Relaxed structures: P42/nmc ZrO2(001) on Pnma Cd2GeAs4(001)

4 cells of ZrO2(001) on 1 of Cd2GeAs4(001), with [010] along [100]; the film is strained by +3.1% and +0.5% in the plane and −0.5% along its normal. The learned potential PET-MAD placed the film on the substrate, for up to three pairs of terminations. DFT then relaxed up to 6 Å on each side of the interface, with the rest of the substrate held and the rest of the film rigid, and the same atoms of each slab alone.

The interface (32 As, 16 Cd, 8 Ge, 56 O and 28 Zr atoms), relaxed in r2SCAN+rVV10:
140
Lattice="7.2303 0 0 0 7.4164 0 0 0 56" pbc="T T F"
As 0.278 3.783 6.573
As 0.272 7.347 6.57
Cd 2.626 0.001 7.705
Cd 2.626 3.703 7.716
Ge 6.765 1.857 7.878
As 6.484 5.564 7.917
As 4.38 1.853 8.451
As 2.921 5.564 9.622
As 0.808 1.851 9.997
Ge 0.538 5.564 10.028
Cd 4.314 3.505 10.649
Cd 4.308 0.211 10.651
As 6.898 0.083 11.225
As 6.901 3.625 11.223
As 3.29 0.098 13.104
As 3.29 3.61 13.104
Cd 0.666 0.19 13.676
Cd 0.666 3.518 13.676
Ge 4.191 5.562 14.28
As 4.443 1.854 14.351
As 6.555 5.562 14.819
As 0.675 1.854 15.845
As 2.787 5.562 16.313
Ge 3.039 1.854 16.384
Cd 6.564 3.898 16.988
Cd 6.564 7.226 16.988
As 3.94 3.806 17.56
As 3.94 7.318 17.56
As 0.325 3.806 19.469
As 0.325 7.318 19.469
Cd 2.949 3.898 20.041
Cd 2.949 7.226 20.041
Ge 6.654 1.854 20.645
As 6.402 5.562 20.716
As 4.29 1.854 21.184
As 2.94 5.562 22.21
As 0.828 1.854 22.678
Ge 0.576 5.562 22.749
Cd 4.281 0.19 23.353
Cd 4.281 3.518 23.353
As 6.905 0.098 23.925
As 6.905 3.61 23.925
As 3.314 3.51 25.813
As 3.254 7.384 25.816
Cd 0.647 0.294 26.426
Cd 0.685 3.538 26.39
As 4.428 1.713 27.027
Ge 4.222 5.452 27
As 6.601 5.6 27.51
As 0.736 2.008 28.653
Ge 3.099 1.691 29.088
As 2.864 5.323 29.053
Cd 6.328 0.188 29.506
Cd 6.556 4.133 29.729
As 3.995 3.546 30.308
As 3.881 7.135 30.292
O 6.212 1.001 31.972
O 6.308 4.755 31.952
O 2.114 1.682 32.065
O 2.068 5.395 32.069
Zr 2.437 3.584 32.824
Zr 2.429 7.287 32.84
Zr 6.102 2.766 32.93
Zr 6.099 6.508 32.943
O 4.292 3.257 33.723
O 4.272 6.938 33.745
O 0.615 3.234 33.836
O 0.616 6.97 33.847
O 2.472 1.109 34.65
O 6.052 1.384 34.627
O 2.469 4.804 34.644
O 6.063 5.098 34.628
Zr 0.647 0.885 35.584
Zr 4.27 0.868 35.579
Zr 0.647 4.589 35.579
Zr 4.276 4.581 35.57
O 0.653 2.765 36.545
O 4.259 2.755 36.521
O 0.657 6.472 36.543
O 4.257 6.46 36.528
O 6.072 0.867 37.14
O 6.072 4.576 37.141
O 2.46 0.884 37.162
O 2.458 4.591 37.161
Zr 2.462 2.731 38.13
Zr 6.077 2.731 38.13
Zr 2.462 6.439 38.13
Zr 6.077 6.439 38.13
O 0.654 2.732 39.163
O 4.27 2.732 39.163
O 0.654 6.44 39.163
O 4.27 6.44 39.163
O 2.463 0.876 39.704
O 6.079 0.876 39.704
O 2.463 4.585 39.704
O 6.079 4.585 39.704
Zr 0.655 0.875 40.738
Zr 4.27 0.875 40.738
Zr 0.655 4.583 40.738
Zr 4.27 4.583 40.738
O 0.653 2.73 41.743
O 4.268 2.73 41.743
O 0.653 6.438 41.743
O 4.268 6.438 41.743
O 2.459 0.875 42.299
O 6.074 0.875 42.299
O 2.459 4.583 42.299
O 6.074 4.583 42.299
Zr 2.462 2.731 43.305
Zr 6.077 2.731 43.305
Zr 2.462 6.439 43.305
Zr 6.077 6.439 43.305
O 0.654 2.734 44.302
O 4.269 2.734 44.302
O 0.654 6.442 44.302
O 4.269 6.442 44.302
O 2.462 0.875 44.938
O 6.077 0.875 44.938
O 2.462 4.584 44.938
O 6.077 4.584 44.938
Zr 0.651 0.865 45.934
Zr 4.266 0.865 45.934
Zr 0.651 4.573 45.934
Zr 4.266 4.573 45.934
O 0.666 2.721 46.858
O 4.281 2.721 46.858
O 0.666 6.429 46.858
O 4.281 6.429 46.858
O 2.484 0.865 47.637
O 6.099 0.865 47.637
O 2.484 4.574 47.637
O 6.099 4.574 47.637
Zr 2.486 2.72 48.52
Zr 6.101 2.72 48.52
Zr 2.486 6.428 48.52
Zr 6.101 6.428 48.52
O 0.676 2.723 49.459
O 4.292 2.723 49.459
O 0.676 6.431 49.459
O 4.292 6.431 49.459

The strained slab of P42/nmc ZrO2(001) alone (56 O and 28 Zr atoms), relaxed in r2SCAN+rVV10:
84
Lattice="7.2303 0 0 0 7.4164 0 0 0 30.72" pbc="T T F"
O 6.094 0.96 6.647
O 2.479 1.685 6.631
O 6.094 4.668 6.647
O 2.479 5.393 6.631
Zr 6.094 2.733 7.535
Zr 2.479 3.59 7.489
Zr 6.094 6.441 7.535
Zr 2.479 7.298 7.489
O 0.664 3.222 8.395
O 4.295 3.222 8.394
O 0.664 6.931 8.394
O 4.295 6.93 8.394
O 2.479 1.078 9.285
O 6.093 1.374 9.298
O 2.479 4.786 9.285
O 6.094 5.083 9.299
Zr 0.656 0.837 10.216
Zr 4.302 0.837 10.216
Zr 0.657 4.545 10.216
Zr 4.302 4.545 10.215
O 0.675 2.716 11.169
O 4.277 2.717 11.169
O 0.675 6.425 11.169
O 4.277 6.425 11.169
O 2.476 0.84 11.802
O 6.091 0.822 11.785
O 2.475 4.548 11.802
O 6.092 4.53 11.785
Zr 2.481 2.687 12.77
Zr 6.096 2.687 12.77
Zr 2.481 6.395 12.77
Zr 6.096 6.395 12.77
O 0.673 2.688 13.803
O 4.289 2.688 13.803
O 0.673 6.396 13.803
O 4.289 6.396 13.803
O 2.482 0.833 14.344
O 6.098 0.833 14.344
O 2.482 4.541 14.344
O 6.098 4.541 14.344
Zr 0.674 0.831 15.378
Zr 4.289 0.831 15.378
Zr 0.674 4.539 15.378
Zr 4.289 4.539 15.378
O 0.672 2.686 16.383
O 4.287 2.686 16.383
O 0.672 6.394 16.383
O 4.287 6.394 16.383
O 2.478 0.831 16.939
O 6.093 0.831 16.939
O 2.478 4.539 16.939
O 6.093 4.539 16.939
Zr 2.481 2.687 17.945
Zr 6.096 2.687 17.945
Zr 2.481 6.395 17.945
Zr 6.096 6.395 17.945
O 0.673 2.69 18.942
O 4.288 2.69 18.942
O 0.673 6.399 18.942
O 4.288 6.399 18.942
O 2.481 0.831 19.578
O 6.096 0.831 19.578
O 2.481 4.54 19.578
O 6.096 4.54 19.578
Zr 0.67 0.821 20.575
Zr 4.285 0.821 20.575
Zr 0.67 4.529 20.575
Zr 4.285 4.529 20.575
O 0.685 2.677 21.499
O 4.3 2.677 21.499
O 0.685 6.385 21.499
O 4.3 6.385 21.499
O 2.503 0.822 22.277
O 6.118 0.822 22.277
O 2.503 4.53 22.277
O 6.118 4.53 22.277
Zr 2.505 2.676 23.16
Zr 6.12 2.676 23.16
Zr 2.505 6.385 23.16
Zr 6.12 6.385 23.16
O 0.696 2.679 24.099
O 4.311 2.679 24.099
O 0.696 6.387 24.099
O 4.311 6.387 24.099
